Relaxed point defects in Cu5Ge2 (Cmcm)

Each is one defect in a periodic cell, named by the atoms that it adds and removes. Nearby atoms may have rearranged, and its site needn't be the most stable one. Unless it was free, the lattice is the bulk crystal's, which may come from another functional.

One interstitial C atom (CCu90Ge36), relaxed in r2SCAN with the lattice free:
127
Lattice="0 0 -11.0195 -11.0817 0 0 27.7043 13.7455 0" pbc="T T T"
Ge 12.829 11.04 -10.196
Ge 16.721 11.04 -10.196
Cu 25.857 12.845 -10.202
Cu -7.388 0.895 -10.106
Cu -3.708 0.909 -10.121
Cu 0.013 0.909 -10.121
Cu -5.548 2.676 -10.111
Cu -1.847 2.692 -10.149
Cu 1.853 2.676 -10.111
Ge 1.837 5.09 -10.113
Ge 5.55 5.09 -10.113
Ge 9.234 5.102 -10.103
Cu 3.693 6.848 -10.117
Cu 7.395 6.87 -10.115
Cu 11.074 6.87 -10.115
Cu 12.94 8.617 -10.098
Cu 16.61 8.617 -10.098
Cu 9.234 8.661 -10.115
Ge 20.316 11.099 -10.107
Cu 18.479 12.865 -10.122
Cu 22.153 12.865 -10.122
Cu -9.219 0.894 -8.271
Cu -5.557 0.894 -8.271
Cu -1.847 1.018 -8.271
Ge -3.722 2.687 -8.271
Ge 0.027 2.687 -8.271
Ge 3.693 2.651 -8.271
Cu -0.016 5.101 -8.271
Cu 3.693 5.072 -8.271
Cu 7.403 5.101 -8.271
Cu 5.548 6.848 -8.271
Cu 12.92 6.848 -8.271
Cu 9.234 6.898 -8.271
Ge 14.775 8.581 -8.271
Ge 7.39 8.655 -8.271
Ge 11.079 8.655 -8.271
Cu 14.775 10.936 -8.271
Cu 18.479 11.074 -8.271
Cu 22.153 11.074 -8.271
Cu 16.709 12.827 -8.271
Cu 23.923 12.827 -8.271
Cu 20.316 12.862 -8.271
C 25.857 12.854 -8.271
Cu -7.388 0.895 -6.437
Cu -3.708 0.909 -6.422
Cu 0.013 0.909 -6.422
Cu -5.548 2.676 -6.432
Cu -1.847 2.692 -6.394
Cu 1.853 2.676 -6.432
Ge 1.837 5.09 -6.43
Ge 5.55 5.09 -6.43
Ge 9.234 5.102 -6.44
Cu 3.693 6.848 -6.426
Cu 7.395 6.87 -6.428
Cu 11.074 6.87 -6.428
Cu 12.94 8.617 -6.445
Cu 16.61 8.617 -6.445
Cu 9.234 8.661 -6.428
Ge 20.316 11.099 -6.436
Cu 18.479 12.865 -6.421
Cu 22.153 12.865 -6.421
Ge 12.829 11.04 -6.347
Ge 16.721 11.04 -6.347
Cu 25.857 12.845 -6.341
Cu -9.24 0.892 -4.602
Cu -5.536 0.892 -4.602
Cu -1.847 0.894 -4.571
Ge 3.693 2.64 -4.598
Ge -3.698 2.656 -4.59
Ge 0.003 2.656 -4.59
Cu -0.01 5.094 -4.591
Cu 3.693 5.078 -4.597
Cu 7.397 5.094 -4.591
Cu 5.543 6.866 -4.588
Cu 9.234 6.892 -4.587
Cu 12.925 6.866 -4.588
Ge 7.373 8.668 -4.612
Ge 11.096 8.668 -4.612
Ge 14.775 8.651 -4.593
Cu 14.775 11.066 -4.596
Cu 16.63 12.856 -4.581
Cu 20.316 12.886 -4.605
Cu 24.002 12.856 -4.581
Cu 18.52 11.086 -4.545
Cu 22.112 11.086 -4.545
Cu -7.388 0.893 -2.762
Cu -3.694 0.898 -2.762
Cu -0.001 0.898 -2.762
Cu -5.55 2.667 -2.762
Cu -1.847 2.686 -2.762
Cu 1.855 2.667 -2.762
Ge 1.841 5.083 -2.762
Ge 5.546 5.083 -2.762
Ge 9.234 5.099 -2.762
Cu 3.693 6.859 -2.762
Cu 7.395 6.89 -2.762
Cu 11.073 6.89 -2.762
Cu 12.931 8.649 -2.762
Cu 16.619 8.649 -2.762
Cu 9.234 8.704 -2.762
Ge 12.93 11.085 -2.762
Ge 16.621 11.085 -2.762
Ge 20.316 11.149 -2.762
Cu 18.462 12.891 -2.762
Cu 22.17 12.891 -2.762
Cu 25.857 12.858 -2.762
Cu -1.847 0.894 -0.952
Cu 18.52 11.086 -0.978
Cu 22.112 11.086 -0.978
Cu -9.24 0.892 -0.921
Cu -5.536 0.892 -0.921
Ge 3.693 2.64 -0.925
Ge -3.698 2.656 -0.934
Ge 0.003 2.656 -0.934
Cu -0.01 5.094 -0.932
Cu 3.693 5.078 -0.927
Cu 7.397 5.094 -0.932
Cu 5.543 6.866 -0.936
Cu 9.234 6.892 -0.937
Cu 12.925 6.866 -0.936
Ge 7.373 8.668 -0.911
Ge 11.096 8.668 -0.911
Ge 14.775 8.651 -0.931
Cu 14.775 11.066 -0.928
Cu 16.63 12.856 -0.942
Cu 20.316 12.886 -0.919
Cu 24.002 12.856 -0.942

One interstitial P atom (Cu90Ge36P), relaxed in r2SCAN with the lattice free:
127
Lattice="0 0.0001 -11.0374 -11.1109 0.0295 0 27.7394 13.6539 0.0001" pbc="T T T"
Cu -0.126 0.797 -10.128
Cu -3.671 0.863 -10.128
Cu -7.357 0.967 -10.128
P 1.736 2.145 -10.128
Cu -5.393 2.651 -10.128
Cu -1.835 2.668 -10.128
Cu 3.492 3.623 -10.128
Ge 5.528 5.106 -10.128
Ge 9.159 5.057 -10.128
Ge 1.696 5.223 -10.128
Cu 3.641 6.894 -10.128
Cu 7.353 6.859 -10.128
Cu 10.975 6.904 -10.128
Cu 12.879 8.613 -10.128
Cu 16.621 8.604 -10.128
Cu 9.147 8.656 -10.128
Ge 12.904 11.042 -10.128
Ge 16.612 11.032 -10.128
Ge 20.339 11.048 -10.128
Cu 14.747 12.755 -10.128
Cu 18.48 12.815 -10.128
Cu 22.178 12.812 -10.128
Cu -5.548 0.889 -8.265
Cu -1.839 0.87 -8.271
Ge -3.662 2.616 -8.275
Cu 7.312 5.032 -8.302
Cu -0.05 5.095 -8.329
Cu 5.483 6.847 -8.287
Cu 9.178 6.82 -8.287
Cu 12.868 6.897 -8.256
Ge 7.332 8.612 -8.264
Ge 11.015 8.63 -8.27
Ge 14.751 8.604 -8.279
Cu 14.765 11.011 -8.281
Cu 18.488 11.009 -8.31
Cu 22.178 11.012 -8.303
Cu 16.628 12.76 -8.274
Cu 20.337 12.782 -8.285
Cu 24.036 12.762 -8.29
Cu -9.245 0.875 -8.211
Ge -0.039 2.67 -8.231
Cu 3.566 5.151 -8.222
Ge 3.854 2.683 -7.954
Cu -3.682 0.833 -6.451
Ge 9.199 5.025 -6.471
Ge 5.453 5.056 -6.469
Ge 12.917 11.047 -6.463
Ge 16.625 10.995 -6.451
Cu 14.792 12.774 -6.451
Cu -7.407 0.854 -6.401
Cu 0 0.868 -6.445
Cu -1.888 2.637 -6.389
Cu -5.416 2.669 -6.358
Cu 1.838 2.654 -6.425
Ge 1.747 5.08 -6.431
Cu 7.336 6.782 -6.441
Cu 11.021 6.814 -6.45
Cu 3.619 6.863 -6.428
Cu 9.166 8.581 -6.437
Cu 12.874 8.627 -6.411
Cu 16.611 8.566 -6.437
Ge 20.331 10.987 -6.45
Cu 18.475 12.752 -6.438
Cu 22.176 12.753 -6.448
Cu -5.562 0.839 -4.609
Cu -1.822 0.823 -4.609
Cu -9.261 0.875 -4.609
Ge -3.667 2.553 -4.609
Ge 0.006 2.618 -4.609
Ge 3.715 2.628 -4.609
Cu 7.297 4.966 -4.609
Cu -0.07 5.056 -4.609
Cu 3.608 5.064 -4.609
Cu 5.491 6.809 -4.609
Cu 9.166 6.773 -4.609
Cu 12.875 6.833 -4.609
Ge 7.339 8.592 -4.609
Ge 10.997 8.588 -4.609
Ge 14.765 8.591 -4.609
Cu 14.762 11.004 -4.609
Cu 18.47 10.978 -4.609
Cu 22.198 10.975 -4.609
Cu 20.324 12.729 -4.609
Cu 24.038 12.743 -4.609
Cu 16.635 12.757 -4.609
Cu -5.416 2.669 -2.861
Cu -3.682 0.833 -2.767
Cu -7.407 0.854 -2.818
Cu 0 0.868 -2.773
Cu -1.888 2.637 -2.83
Cu 1.838 2.654 -2.793
Ge 1.747 5.08 -2.787
Cu 7.336 6.782 -2.777
Cu 11.021 6.814 -2.768
Cu 3.619 6.863 -2.79
Cu 9.166 8.58 -2.782
Cu 12.874 8.627 -2.808
Cu 16.611 8.566 -2.781
Ge 12.917 11.047 -2.755
Ge 16.625 10.995 -2.768
Ge 20.331 10.987 -2.768
Cu 14.792 12.774 -2.767
Cu 18.475 12.752 -2.78
Cu 22.176 12.753 -2.77
Ge 9.199 5.025 -2.747
Ge 5.452 5.056 -2.749
Ge 3.854 2.683 -1.264
Cu -9.245 0.875 -1.007
Cu -5.548 0.889 -0.954
Ge -0.039 2.67 -0.987
Cu 3.566 5.151 -0.997
Cu 12.868 6.897 -0.962
Ge 7.332 8.612 -0.954
Cu -1.839 0.87 -0.947
Ge -3.662 2.616 -0.943
Cu 7.312 5.032 -0.916
Cu -0.05 5.095 -0.889
Cu 5.483 6.847 -0.932
Cu 9.178 6.82 -0.932
Ge 11.015 8.63 -0.948
Ge 14.751 8.604 -0.939
Cu 14.765 11.011 -0.937
Cu 18.488 11.009 -0.908
Cu 22.178 11.012 -0.915
Cu 16.628 12.76 -0.944
Cu 20.337 12.782 -0.933
Cu 24.036 12.762 -0.929

One interstitial N atom (Cu90Ge36N), relaxed in r2SCAN with the lattice free:
127
Lattice="0.0001 0 -11.0502 -11.048 0.1301 -0.0001 27.4527 13.4061 0.0001" pbc="T T T"
Cu -0.062 0.873 -10.135
Cu -7.397 0.952 -10.135
Cu -3.759 0.969 -10.135
Cu 1.817 2.6 -10.135
Cu -1.869 2.687 -10.135
Cu -5.58 2.778 -10.135
Ge 1.769 5.015 -10.135
Ge 9.16 4.979 -10.135
Ge 5.511 5.072 -10.135
Cu 3.635 6.709 -10.135
Cu 11.056 6.709 -10.135
Cu 7.361 6.845 -10.135
Cu 9.317 8.527 -10.135
Cu 12.959 8.457 -10.135
N 16.094 9.273 -10.135
Cu 18.068 9.317 -10.135
Ge 12.661 10.885 -10.135
Ge 20.046 10.867 -10.135
Ge 16.226 11.152 -10.135
Cu 18.212 12.615 -10.135
Cu 21.898 12.583 -10.135
Cu 25.445 12.58 -10.135
Ge 15.011 8.596 -8.612
Cu -9.264 0.948 -8.289
Cu -1.91 0.895 -8.289
Cu -5.568 0.953 -8.297
Ge 3.636 2.546 -8.285
Ge -0.026 2.615 -8.298
Ge -3.717 2.698 -8.282
Cu -0.044 5.05 -8.292
Cu 3.624 4.977 -8.282
Cu 7.338 5.006 -8.308
Cu 5.472 6.747 -8.268
Cu 9.221 6.739 -8.28
Cu 12.902 6.703 -8.282
Ge 11.115 8.498 -8.289
Cu 21.829 10.766 -8.312
Cu 20.053 12.601 -8.285
Cu 23.665 12.567 -8.283
Cu 14.403 10.936 -8.194
Cu 18.181 10.883 -8.21
Cu 16.315 12.65 -8.235
Ge 7.404 8.482 -8.044
Cu 1.81 2.608 -6.45
Cu -1.873 2.67 -6.459
Ge 1.784 5.024 -6.456
Cu 11.065 6.715 -6.461
Cu 16.463 8.417 -6.514
Cu -7.41 0.942 -6.445
Cu -3.739 0.92 -6.446
Cu -0.056 0.88 -6.437
Cu -5.562 2.699 -6.443
Ge 5.467 4.969 -6.441
Ge 9.182 4.952 -6.447
Cu 3.625 6.747 -6.421
Cu 7.32 6.703 -6.401
Cu 9.265 8.525 -6.437
Cu 12.909 8.502 -6.415
Ge 20.012 10.829 -6.449
Ge 12.596 10.92 -6.436
Ge 16.302 10.862 -6.449
Cu 18.183 12.621 -6.426
Cu 21.863 12.57 -6.449
Cu 25.527 12.558 -6.406
Cu -5.573 0.92 -4.61
Cu -1.892 0.91 -4.61
Cu -9.265 0.963 -4.61
Ge 3.647 2.547 -4.61
Ge -0.033 2.645 -4.61
Ge -3.716 2.664 -4.61
Cu 7.327 4.947 -4.61
Cu 3.632 4.963 -4.61
Cu -0.042 5.078 -4.61
Cu 9.179 6.737 -4.61
Cu 12.864 6.692 -4.61
Cu 5.484 6.782 -4.61
Ge 14.747 8.432 -4.61
Ge 7.333 8.543 -4.61
Ge 11.016 8.48 -4.61
Cu 14.476 10.844 -4.61
Cu 18.15 10.821 -4.61
Cu 21.818 10.756 -4.61
Cu 23.693 12.537 -4.61
Cu 16.329 12.624 -4.61
Cu 20.02 12.576 -4.61
Cu -7.41 0.942 -2.775
Cu -3.739 0.92 -2.773
Cu -0.056 0.88 -2.782
Cu 1.81 2.608 -2.769
Cu -5.562 2.699 -2.776
Cu -1.873 2.67 -2.76
Ge 1.784 5.024 -2.763
Ge 5.467 4.969 -2.778
Ge 9.182 4.952 -2.772
Cu 3.625 6.747 -2.798
Cu 7.32 6.703 -2.818
Cu 11.065 6.715 -2.758
Cu 9.265 8.525 -2.782
Cu 12.909 8.502 -2.804
Ge 20.012 10.829 -2.77
Ge 12.596 10.92 -2.783
Ge 16.302 10.862 -2.77
Cu 18.183 12.621 -2.793
Cu 21.863 12.57 -2.77
Cu 25.527 12.558 -2.813
Cu 16.463 8.417 -2.705
Ge 7.404 8.482 -1.175
Cu 5.472 6.747 -0.951
Cu 14.403 10.936 -1.025
Cu 18.181 10.883 -1.009
Cu 16.315 12.65 -0.984
Cu -9.264 0.949 -0.93
Cu -1.911 0.895 -0.931
Cu -5.569 0.953 -0.922
Ge 3.636 2.547 -0.934
Ge -0.026 2.615 -0.921
Ge -3.717 2.698 -0.937
Cu -0.044 5.05 -0.927
Cu 3.624 4.977 -0.937
Cu 7.338 5.006 -0.911
Cu 9.221 6.739 -0.939
Cu 12.902 6.703 -0.937
Ge 11.115 8.498 -0.931
Cu 21.829 10.766 -0.907
Cu 20.053 12.601 -0.934
Cu 23.664 12.567 -0.936
Ge 15.011 8.596 -0.607

One interstitial O atom (Cu90Ge36O), relaxed in r2SCAN with the lattice free:
127
Lattice="0.0046 0.013 -11.0712 -11.0512 0.0567 0.0046 27.5558 13.575 -0.0281" pbc="T T T"
Cu -3.639 0.929 -10.155
Cu 1.882 2.498 -10.184
Cu -1.755 2.689 -10.225
Ge 5.485 5.047 -10.198
Cu 3.616 6.785 -10.168
Cu 7.287 6.856 -10.152
Cu 9.127 8.64 -10.162
Cu 12.849 8.561 -10.18
Cu 16.504 8.589 -10.175
Ge 12.84 11.007 -10.182
Ge 16.528 11.03 -10.18
Ge 20.213 11.008 -10.189
Cu 22.081 12.733 -10.176
Cu 25.72 12.694 -10.167
Cu 18.381 12.762 -10.162
Cu 0.004 0.83 -10.113
Cu -7.301 0.901 -10.144
Cu -5.493 2.686 -10.132
Cu 10.9 6.885 -10.086
Ge 1.895 4.855 -10.014
Ge 8.979 5.027 -9.884
Cu -9.177 0.916 -8.276
Cu -5.472 0.933 -8.296
Cu -1.807 0.929 -8.319
Ge 3.715 2.616 -8.316
Ge -3.599 2.696 -8.346
Ge 0.072 2.665 -8.32
Cu 12.86 6.756 -8.331
Cu 5.464 6.889 -8.316
Cu 9.138 6.867 -8.275
Ge 7.303 8.637 -8.314
Ge 11.037 8.603 -8.324
Ge 14.675 8.555 -8.35
Cu 14.671 10.967 -8.322
Cu 18.38 10.99 -8.332
Cu 22.053 10.958 -8.336
Cu 16.515 12.742 -8.305
Cu 20.233 12.743 -8.324
Cu 23.908 12.726 -8.337
Cu -0.069 5.094 -8.236
Cu 3.731 5.063 -8.229
Cu 7.188 5.06 -8.237
Cu -3.641 0.949 -6.462
Cu 0.023 0.909 -6.46
Cu -5.467 2.731 -6.467
Cu -1.799 2.703 -6.477
Cu 1.889 2.657 -6.475
Ge 1.785 5.07 -6.45
Cu 11.014 6.843 -6.477
Cu 3.642 6.873 -6.475
Cu 7.32 6.866 -6.463
Cu 12.873 8.61 -6.505
Cu 16.534 8.594 -6.468
Cu 9.168 8.653 -6.493
Ge 16.519 11.011 -6.492
Ge 20.218 11.02 -6.483
Ge 12.836 11.05 -6.482
Cu 25.731 12.742 -6.495
Cu 18.377 12.768 -6.477
Cu 22.072 12.762 -6.492
Cu -7.315 0.955 -6.449
Ge 5.486 5.087 -6.417
Ge 9.137 5.056 -6.443
Cu 3.666 5.088 -4.662
Cu 12.861 6.839 -4.658
Cu 9.171 6.891 -4.666
Ge 11.026 8.634 -4.653
Cu 14.671 10.992 -4.659
Cu 18.37 10.981 -4.658
Cu 22.052 10.985 -4.657
Cu 16.52 12.755 -4.67
Cu -5.485 0.945 -4.62
Cu -1.808 0.942 -4.605
Cu -9.181 0.956 -4.616
Ge -3.619 2.695 -4.587
Ge 0.046 2.676 -4.636
Ge 3.694 2.654 -4.593
Cu -0.032 5.116 -4.633
Cu 7.292 5.072 -4.623
Cu 5.481 6.881 -4.623
Ge 7.326 8.639 -4.617
Ge 14.7 8.585 -4.633
Cu 23.904 12.744 -4.647
Cu 20.221 12.755 -4.645
Ge 1.864 5.077 -2.89
Ge 9.115 5.121 -2.943
Cu -7.337 0.939 -2.782
Cu -3.638 0.937 -2.777
Cu 0.022 0.856 -2.828
Cu -5.501 2.697 -2.775
Ge 5.497 5.055 -2.774
Cu 3.662 6.846 -2.793
Cu 11.009 6.804 -2.815
Cu 7.289 6.863 -2.785
Cu 9.175 8.603 -2.799
Cu 12.84 8.594 -2.807
Cu 16.506 8.591 -2.774
Ge 12.83 11.019 -2.807
Ge 16.522 11.023 -2.812
Ge 20.206 10.974 -2.809
Cu 18.378 12.739 -2.833
Cu 22.061 12.744 -2.811
Cu 25.724 12.702 -2.827
Cu -1.762 2.737 -2.695
Cu 1.851 2.664 -2.723
Cu -9.122 0.842 -0.953
Cu 3.651 5.045 -0.966
Cu 12.889 6.826 -1.034
Ge 10.987 8.58 -0.958
Cu 22.051 10.926 -0.965
Cu 14.677 10.986 -0.964
Cu 18.355 11.007 -0.957
Cu 20.243 12.705 -0.969
Cu 23.876 12.692 -0.963
Cu 16.514 12.757 -0.963
Cu -1.857 0.829 -0.937
Cu -5.501 0.894 -0.931
Ge 0.085 2.397 -0.928
Ge -3.717 2.642 -0.925
Ge 3.743 2.618 -0.908
Cu -0.974 4.532 -0.881
Cu 7.385 5.04 -0.931
Cu 5.49 6.84 -0.932
Cu 9.112 6.866 -0.949
Ge 14.675 8.56 -0.928
Ge 7.308 8.651 -0.943
O 0.661 5.508 -0.156
